Relaxed structures from a DFT study of NH adsorbed on Co(0001)

They can include metastable forms and reference structures, such as a clean host or a free molecule. Learned potentials proposed many of the starting structures, and made any amorphous part.

A slab (Co64HN, net moment 103.8 μB), relaxed in rev-vdW-DF2 with the first 32 atoms held:
66
Lattice="9.913 0 0 -4.9565 8.5849 0 0 0 22.5" pbc="T T F"
Co 0 1.431 6
Co 2.478 1.431 6
Co 4.957 1.431 6
Co 7.435 1.431 6
Co -1.239 3.577 6
Co 1.239 3.577 6
Co 3.717 3.577 6
Co 6.196 3.577 6
Co -2.478 5.723 6
Co 0 5.723 6
Co 2.478 5.723 6
Co 4.957 5.723 6
Co -3.717 7.87 6
Co -1.239 7.87 6
Co 1.239 7.87 6
Co 3.717 7.87 6
Co 1.239 0.715 8.001
Co 3.717 0.715 8.001
Co 6.196 0.715 8.001
Co 8.674 0.715 8.001
Co 0 2.862 8.001
Co 2.478 2.862 8.001
Co 4.957 2.862 8.001
Co 7.435 2.862 8.001
Co -1.239 5.008 8.001
Co 1.239 5.008 8.001
Co 3.717 5.008 8.001
Co 6.196 5.008 8.001
Co -2.478 7.154 8.001
Co 0 7.154 8.001
Co 2.478 7.154 8.001
Co 4.957 7.154 8.001
Co 0.004 1.429 10.041
Co 2.484 1.421 10.046
Co 4.961 1.42 10.046
Co 7.442 1.429 10.039
Co -1.234 3.572 10.039
Co 1.246 3.573 10.037
Co 3.724 3.572 10.036
Co 6.2 3.575 10.036
Co -2.467 5.725 10.046
Co 0.002 5.724 10.046
Co 2.484 5.72 10.037
Co 4.964 5.72 10.036
Co -3.706 7.87 10.046
Co -1.233 7.866 10.04
Co 1.24 7.867 10.046
Co 3.724 7.865 10.037
Co 1.211 0.732 11.979
Co 6.232 0.73 11.977
Co 8.677 0.707 11.981
Co 3.722 0.766 12.049
Co 0.009 2.863 11.981
Co 2.485 2.859 11.976
Co 4.96 2.858 11.975
Co 7.433 2.863 11.98
Co -1.233 4.969 11.977
Co 1.247 5.006 11.976
Co 3.724 5.004 11.979
Co 6.201 5.007 11.975
Co -2.52 7.125 12.049
Co 2.484 7.148 11.976
Co 4.962 7.149 11.976
Co 0.054 7.123 12.054
N -1.239 7.869 13.16
H -1.249 7.875 14.187

A slab (Co64HN, net moment 103.9 μB), relaxed in rev-vdW-DF2 with the first 32 atoms held:
66
Lattice="9.913 0 0 -4.9565 8.5849 0 0 0 22.5" pbc="T T F"
Co 0 1.431 6
Co 2.478 1.431 6
Co 4.957 1.431 6
Co 7.435 1.431 6
Co -1.239 3.577 6
Co 1.239 3.577 6
Co 3.717 3.577 6
Co 6.196 3.577 6
Co -2.478 5.723 6
Co 0 5.723 6
Co 2.478 5.723 6
Co 4.957 5.723 6
Co -3.717 7.87 6
Co -1.239 7.87 6
Co 1.239 7.87 6
Co 3.717 7.87 6
Co 1.239 0.715 8.001
Co 3.717 0.715 8.001
Co 6.196 0.715 8.001
Co 8.674 0.715 8.001
Co 0 2.862 8.001
Co 2.478 2.862 8.001
Co 4.957 2.862 8.001
Co 7.435 2.862 8.001
Co -1.239 5.008 8.001
Co 1.239 5.008 8.001
Co 3.717 5.008 8.001
Co 6.196 5.008 8.001
Co -2.478 7.154 8.001
Co 0 7.154 8.001
Co 2.478 7.154 8.001
Co 4.957 7.154 8.001
Co 0.006 1.427 10.04
Co 2.483 1.427 10.042
Co 4.96 1.427 10.031
Co 7.442 1.427 10.03
Co -1.232 3.572 10.03
Co 1.246 3.573 10.027
Co 3.723 3.57 10.031
Co 6.202 3.573 10.039
Co -2.473 5.722 10.031
Co 4.965 5.722 10.031
Co -3.712 7.867 10.042
Co -1.234 7.867 10.029
Co 3.724 7.865 10.027
Co 0.009 5.723 10.063
Co 2.483 5.721 10.063
Co 1.244 7.862 10.063
Co 1.243 0.713 11.985
Co 3.725 0.71 11.974
Co 6.199 0.743 11.973
Co 8.674 0.709 11.972
Co 0.006 2.865 11.972
Co 2.483 2.863 11.974
Co 4.961 2.858 11.973
Co 7.442 2.857 11.974
Co -1.261 4.991 11.973
Co 3.751 4.989 11.975
Co 6.201 5.006 11.973
Co 4.957 7.15 11.974
Co -2.47 7.15 11.974
Co 1.245 4.981 12.072
Co -0.018 7.164 12.078
Co 2.504 7.163 12.072
N 1.251 6.432 13.233
H 1.264 6.424 14.258
